Relaxed structures from a DFT study of Mo substituting for Al at the Σ5 (310)[001] symmetric tilt grain boundary in CsCl-type RuAl

They can include metastable forms and reference structures, such as a clean host or a free molecule. Learned potentials proposed many of the starting structures, and made any amorphous part.

A bicrystal and its third vector (Al77MoRu78), relaxed in r2SCAN:
156
Lattice="8.9491 0 0 0 9.4332 0.002 0 0.0054 25.0737" pbc="T T T"
Ru 1.491 8.673 0.615
Ru 4.475 8.679 0.612
Ru 7.459 8.673 0.615
Al 0 4.087 0.866
Al 2.98 4.086 0.865
Al 5.969 4.086 0.865
Ru 1.493 5.915 1.696
Ru 4.475 5.914 1.692
Ru 7.457 5.915 1.696
Al 0 0.983 1.961
Al 2.973 0.987 1.953
Al 5.976 0.987 1.953
Ru 4.475 2.958 2.542
Ru 1.49 2.961 2.555
Ru 7.46 2.961 2.554
Al 0 7.742 2.643
Al 2.982 7.746 2.635
Al 5.967 7.746 2.635
Al 0 4.805 3.632
Al 2.979 4.799 3.634
Al 5.971 4.799 3.634
Ru 1.491 0.102 3.679
Ru 4.475 0.107 3.66
Ru 7.458 0.102 3.679
Al 2.983 2.022 4.547
Al 5.967 2.022 4.547
Ru 1.494 6.713 4.5
Ru 4.475 6.701 4.48
Ru 7.456 6.713 4.5
Al 0.001 2.023 4.556
Ru 1.491 3.868 5.515
Ru 4.475 3.863 5.495
Ru 7.459 3.868 5.515
Al 0 8.558 5.532
Al 3.013 8.558 5.514
Al 5.937 8.558 5.514
Ru 1.498 1.019 6.442
Ru 4.476 1.026 6.434
Ru 7.454 1.019 6.443
Al 0 5.786 6.357
Al 2.999 5.786 6.375
Al 5.952 5.786 6.375
Al 0.001 2.858 7.399
Al 3.005 2.856 7.392
Al 5.947 2.856 7.392
Ru 1.502 7.628 7.403
Ru 4.475 7.619 7.416
Ru 7.449 7.627 7.403
Al 0.001 0.123 8.32
Al 2.994 0.109 8.319
Al 5.958 0.109 8.319
Ru 1.498 4.797 8.26
Ru 4.476 4.814 8.259
Ru 7.453 4.797 8.26
Mo 0.002 6.621 9.19
Al 3 6.61 9.318
Al 5.951 6.61 9.318
Ru 1.503 1.981 9.371
Ru 4.476 1.974 9.365
Ru 7.45 1.981 9.372
Al 0.002 3.911 10.048
Al 3.004 3.934 10.042
Al 5.948 3.934 10.042
Ru 1.495 8.491 10.215
Ru 4.476 8.487 10.216
Ru 7.457 8.492 10.215
Al 0.002 0.824 11.039
Al 2.999 0.822 11.043
Al 5.954 0.822 11.044
Ru 1.486 5.625 11.34
Ru 7.467 5.625 11.339
Ru 4.476 5.616 11.38
Al 0.001 7.659 11.996
Al 2.988 7.654 11.989
Al 5.964 7.654 11.989
Ru 0 2.906 12.26
Ru 2.979 2.908 12.254
Ru 5.971 2.908 12.255
Ru 1.497 0.762 13.16
Ru 4.476 0.776 13.169
Ru 7.457 0.762 13.16
Al 0.002 5.355 13.402
Al 2.974 5.356 13.411
Al 5.979 5.356 13.411
Ru 4.476 3.531 14.247
Ru 1.491 3.526 14.252
Ru 7.461 3.526 14.252
Al 0.002 8.461 14.513
Al 2.985 8.462 14.512
Al 5.968 8.462 14.512
Ru 1.491 6.486 15.101
Ru 4.477 6.485 15.094
Ru 7.462 6.486 15.102
Al 0.002 1.692 15.184
Al 2.987 1.696 15.186
Al 5.965 1.696 15.186
Al 0.002 4.642 16.182
Al 2.985 4.643 16.181
Al 5.967 4.643 16.181
Ru 1.494 9.343 16.237
Ru 4.477 9.343 16.236
Ru 7.459 9.343 16.236
Ru 1.494 2.732 17.037
Ru 4.476 2.733 17.04
Ru 7.459 2.732 17.037
Al 0.002 7.413 17.095
Al 2.986 7.413 17.092
Al 5.966 7.413 17.092
Al 0.001 0.896 18.102
Al 2.985 0.895 18.102
Al 5.967 0.895 18.101
Ru 1.494 5.572 18.052
Ru 4.476 5.572 18.051
Ru 7.459 5.572 18.052
Al 0.001 3.647 18.927
Al 2.984 3.647 18.928
Al 5.967 3.647 18.928
Ru 1.493 8.404 18.98
Ru 4.475 8.403 18.981
Ru 7.458 8.404 18.98
Ru 1.492 1.817 19.967
Ru 4.475 1.818 19.967
Ru 7.458 1.817 19.967
Al 0.001 6.558 19.951
Al 2.984 6.558 19.951
Al 5.966 6.558 19.951
Ru 1.492 4.62 20.798
Ru 4.475 4.621 20.799
Ru 7.458 4.62 20.798
Al 0 9.32 20.854
Al 2.984 9.321 20.854
Al 5.966 9.321 20.854
Al 0 2.838 21.855
Al 2.984 2.837 21.854
Al 5.966 2.837 21.854
Ru 1.492 7.456 21.916
Ru 4.475 7.457 21.917
Ru 7.458 7.456 21.916
Al 0 5.495 22.571
Al 2.984 5.495 22.573
Al 5.966 5.495 22.573
Ru 1.491 0.961 22.736
Ru 4.475 0.959 22.734
Ru 7.458 0.961 22.736
Al 0 8.639 23.569
Al 2.982 8.641 23.569
Al 5.967 8.641 23.569
Ru 1.491 3.827 23.906
Ru 4.475 3.825 23.907
Ru 7.459 3.827 23.906
Al 0 1.793 24.509
Al 2.985 1.795 24.504
Al 5.964 1.795 24.504
Ru 0 6.545 24.773
Ru 2.984 6.549 24.775
Ru 5.965 6.549 24.775

A bicrystal and its third vector (Al25MoRu26), relaxed in r2SCAN:
52
Lattice="2.983 0 0 0 9.4332 0.0077 -0.0001 0.0205 25.1461" pbc="T T T"
Ru 1.492 8.665 0.606
Al 0.001 4.07 0.865
Ru 1.492 5.902 1.68
Al 0.001 0.99 1.937
Ru 1.492 2.959 2.562
Al 0.001 7.733 2.632
Ru 1.492 0.103 3.646
Al 0.001 4.8 3.631
Ru 1.492 6.705 4.502
Al 0.001 2.007 4.551
Ru 1.492 3.854 5.516
Al 0.001 8.566 5.472
Al 0.001 5.767 6.346
Ru 1.492 0.988 6.439
Al 0.001 2.813 7.369
Ru 1.492 7.617 7.407
Al 0.001 0.125 8.325
Ru 1.492 4.776 8.276
Mo 0.002 6.616 9.239
Ru 1.492 1.977 9.368
Al 0.001 3.89 10.088
Ru 1.492 8.507 10.24
Al 0.001 0.875 11.081
Ru 1.492 5.655 11.339
Al 0.001 7.694 12.055
Ru 0.001 2.943 12.324
Ru 1.492 0.805 13.215
Al 0.001 5.399 13.458
Ru 1.492 3.568 14.315
Al 0.001 8.493 14.567
Al 0.001 1.732 15.245
Ru 1.492 6.522 15.17
Al 0.001 4.676 16.243
Ru 1.492 9.378 16.289
Ru 1.492 2.767 17.101
Al 0.001 7.453 17.155
Ru 1.492 5.609 18.112
Al 0.001 0.927 18.156
Al 0.001 3.684 18.987
Ru 1.492 8.439 19.043
Ru 1.492 1.852 20.022
Al 0.001 6.593 20.012
Ru 1.492 4.653 20.859
Al 0.001 9.358 20.915
Al 0.001 2.87 21.913
Ru 1.492 7.492 21.975
Al 0.001 5.531 22.632
Ru 1.492 0.993 22.796
Al 0.001 8.672 23.632
Ru 1.492 3.866 23.97
Al 0.001 1.832 24.558
Ru 0.001 6.577 24.838
